Relaxed surfaces of Ra3GaN3 (P63/m)

Miller indices refer to the conventional cell with roughly a = 8.3 Å, c = 6.0 Å. A slab's termination, or an adsorbate's site, needn't be the most stable one. Unless it was free, the lattice is the bulk crystal's, which may come from another functional.

A (0001) slab (6 Ga, 18 N and 18 Ra atoms), relaxed in r2SCAN:
42
Lattice="8.3537 0 0 -4.1769 7.2345 0 0 0 30.5352" pbc="T T F"
Ra -1.064 2.599 7.955
Ra 2.458 5.014 7.955
Ra -1.394 6.856 7.955
Ga 4.177 2.412 8.055
N 5.254 0.845 8.16
N 2.282 2.261 8.16
N 4.995 4.128 8.16
Ga 0 4.823 10.746
N -0.837 3.106 10.752
N 1.906 4.957 10.752
N -1.069 6.407 10.752
Ra 5.623 0.451 10.895
Ra 1.756 2.14 10.895
Ra 5.152 4.644 10.895
Ra -0.988 2.609 13.795
Ra 2.412 5.074 13.795
Ra -1.424 6.786 13.795
N 5.246 0.835 13.879
N 2.277 2.273 13.879
Ga 4.177 2.412 13.875
N 5.007 4.126 13.879
Ra 5.6 0.448 16.741
Ra 1.765 2.16 16.741
N -0.83 3.109 16.656
Ra 5.165 4.626 16.741
Ga 0 4.823 16.661
N 1.9 4.961 16.656
N -1.069 6.399 16.656
Ra -0.975 2.59 19.641
Ra 2.421 5.095 19.641
Ra -1.446 6.784 19.641
N 5.246 0.828 19.783
N 2.271 2.278 19.783
Ga 4.177 2.412 19.789
N 5.014 4.129 19.783
N -0.818 3.107 22.375
N 1.895 4.973 22.375
N -1.078 6.389 22.375
Ga 0 4.823 22.48
Ra 5.571 0.378 22.58
Ra 1.719 2.221 22.58
Ra 5.241 4.635 22.58

A (10-11) slab (6 Ga, 18 N and 18 Ra atoms), relaxed in r2SCAN:
42
Lattice="8.3537 0 0 4.1769 9.3014 0 0 0 29.1279" pbc="T T F"
Ra 6.721 0.901 8.128
Ra 5.213 4.94 8.704
N 0.772 0.363 8.935
Ra 7.335 8.561 9.483
Ga 4.171 8.177 9.775
N 3.25 3.973 9.911
N 10.627 8.233 9.852
N 6.155 2.674 10.162
Ra 9.352 2.625 10.434
Ga 4.285 2.527 10.491
N 5.3 6.891 10.598
N 3.442 1.133 11.474
Ra 10.879 6.032 11.48
Ra 6.054 0.516 12.172
Ra 6.532 4.737 12.493
N 9.154 4.044 13.116
Ra 5.605 8.598 13.099
Ra 3.192 2.838 13.983
N 11.442 7.618 13.988
Ga 8.345 2.693 14.19
N 6.442 2.575 14.313
N 6.088 6.496 14.815
Ga 4.185 6.377 14.938
N 1.089 1.453 15.14
Ra 9.339 6.233 15.145
Ra 6.926 0.472 16.029
N 3.376 5.027 16.012
Ra 5.998 4.334 16.635
Ra 6.477 8.555 16.956
Ra 1.651 3.039 17.648
N 9.089 7.938 17.654
N 7.23 2.18 18.529
Ga 8.246 6.543 18.637
Ra 3.179 6.446 18.694
N 6.375 6.397 18.966
N 9.28 5.097 19.217
N 1.904 0.838 19.276
Ga 8.359 0.894 19.353
Ra 5.195 0.51 19.645
N 11.759 8.708 20.193
Ra 7.317 4.13 20.424
Ra 5.809 8.17 21

A (10-12) slab (10 Ga, 30 N and 30 Ra atoms), relaxed in r2SCAN:
70
Lattice="8.3537 0 0 0 15.6055 0 0 0 29.8092" pbc="T T F"
Ra 0.978 9.618 8.064
N 7.216 8.443 8.894
Ra 5.15 6.911 9.149
Ra 6.698 15.068 9.052
Ga 8.312 6.945 9.242
N 1.829 7.236 9.194
N 0.718 14.278 9.671
N 7.494 5.386 9.934
Ra 3.092 13.103 9.868
Ga 8.283 12.602 9.999
Ra 1.774 4.62 10.095
N 6.382 12.676 10.109
N 1.031 11.114 10.411
Ra 5.711 3.231 10.741
Ra 6.64 10.074 11.005
N 3.258 2.109 11.292
N 6.184 0.621 11.568
Ra 2.337 8.546 11.628
Ra 1.051 0.472 11.704
Ga 4.265 0.549 11.658
N 4.966 7.632 11.905
N 3.412 14.534 12.241
Ga 4.154 6.046 12.586
Ra 7.377 6.293 12.621
N 2.254 5.864 12.668
Ra 5.972 13.612 12.741
N 5.266 4.602 13.173
Ra 1.35 12.017 13.328
Ra 2.774 3.397 13.751
N 7.224 10.874 13.936
Ra 6.623 1.808 14.348
N 1.849 9.52 14.418
Ga 8.304 9.411 14.508
N 0.874 0.931 14.646
Ra 5.132 9.218 14.625
N 7.48 7.829 15.164
Ra 3.222 15.148 15.184
Ga 0.05 14.954 15.301
N 6.505 14.845 15.391
Ra 1.73 6.952 15.462
N 1.129 13.492 15.874
Ra 5.579 5.363 16.058
Ra 7.004 12.349 16.482
N 3.088 4.158 16.637
N 6.1 2.896 17.142
Ra 2.381 10.754 17.068
Ra 0.977 2.467 17.188
Ga 4.2 2.715 17.223
N 4.942 9.831 17.568
N 3.388 1.128 17.905
Ra 7.303 8.289 18.105
Ra 6.017 0.214 18.181
N 2.169 8.14 18.241
Ga 4.088 8.211 18.151
N 5.096 6.652 18.518
Ra 1.714 14.292 18.804
Ra 2.643 5.529 19.069
N 7.322 13.251 19.398
Ra 6.58 4.141 19.714
N 1.972 11.69 19.7
Ga 0.071 11.763 19.81
N 0.86 3.374 19.875
Ra 5.262 11.263 19.942
N 7.636 10.088 20.139
N 6.525 1.524 20.615
Ga 0.042 1.815 20.567
Ra 3.204 1.849 20.661
Ra 1.656 9.297 20.757
N 1.138 0.317 20.915
Ra 7.375 14.747 21.745

A (11-22) slab (10 Ga, 30 N and 30 Ra atoms), relaxed in r2SCAN with the first 26 atoms held:
70
Lattice="10.1961 0 0 0 14.4691 0 0 0 29.1624" pbc="T T F"
N 5.184 3.109 12.664
Ra 10.159 9.839 12.75
N 4.99 6.401 12.799
Ra 9.793 14.018 13.006
Ra 9.518 5.081 13.198
N 9.406 2.275 13.276
N 4.001 12.194 13.491
Ra 3.889 9.388 13.569
Ra 3.615 0.451 13.761
Ra 3.249 4.63 14.018
N 8.417 8.068 13.969
N 8.224 11.361 14.104
Ga 7.542 9.646 14.581
Ga 2.444 12.058 14.581
Ra 6.737 2.605 15.145
N 1.762 10.343 15.059
N 1.568 13.636 15.194
Ra 6.37 6.783 15.401
Ra 6.096 12.316 15.593
N 5.984 9.51 15.671
N 0.579 4.959 15.886
Ra 0.467 2.153 15.964
Ra 0.193 7.686 16.156
N 4.995 0.833 16.363
Ra 10.023 11.864 16.413
N 4.802 4.126 16.499
Ra 6.543 10.088 8.198
Ra 0.698 9.801 8.733
Ra 0.18 0.376 9.055
N 0.654 12.329 9.053
N 5.127 8.201 9.515
N 4.865 11.319 9.686
Ga 9.164 12.144 9.887
Ga 4.06 9.661 9.994
N 8.506 10.394 10.13
Ra 3.409 2.709 10.532
N 8.471 13.787 10.529
Ra 3.209 6.744 10.604
Ra 2.787 12.487 10.793
N 2.38 9.419 10.856
Ra 7.455 2.258 11.213
Ra 7.17 7.597 11.229
N 1.637 0.869 11.423
N 7.534 4.888 11.413
Ra 6.571 12.05 11.672
N 1.65 4.047 11.836
Ga 0.765 2.409 12.168
Ga 5.885 4.829 12.249
Ga 4.101 2.406 16.913
Ga 9.221 4.825 16.995
N 8.336 3.187 17.326
Ra 3.414 9.653 17.49
N 2.452 2.347 17.75
N 8.348 6.365 17.74
Ra 2.531 4.976 17.949
Ra 2.815 14.107 17.933
N 7.606 12.285 18.307
Ra 7.199 9.217 18.369
Ra 6.776 0.49 18.558
Ra 6.576 4.526 18.63
N 1.514 7.916 18.633
N 1.48 11.309 19.033
Ga 5.926 12.043 19.169
Ga 0.822 9.56 19.276
N 5.12 10.384 19.476
N 4.859 13.502 19.647
Ra 9.805 6.858 20.108
N 9.332 9.374 20.109
Ra 9.287 11.902 20.429
Ra 3.442 11.616 20.964
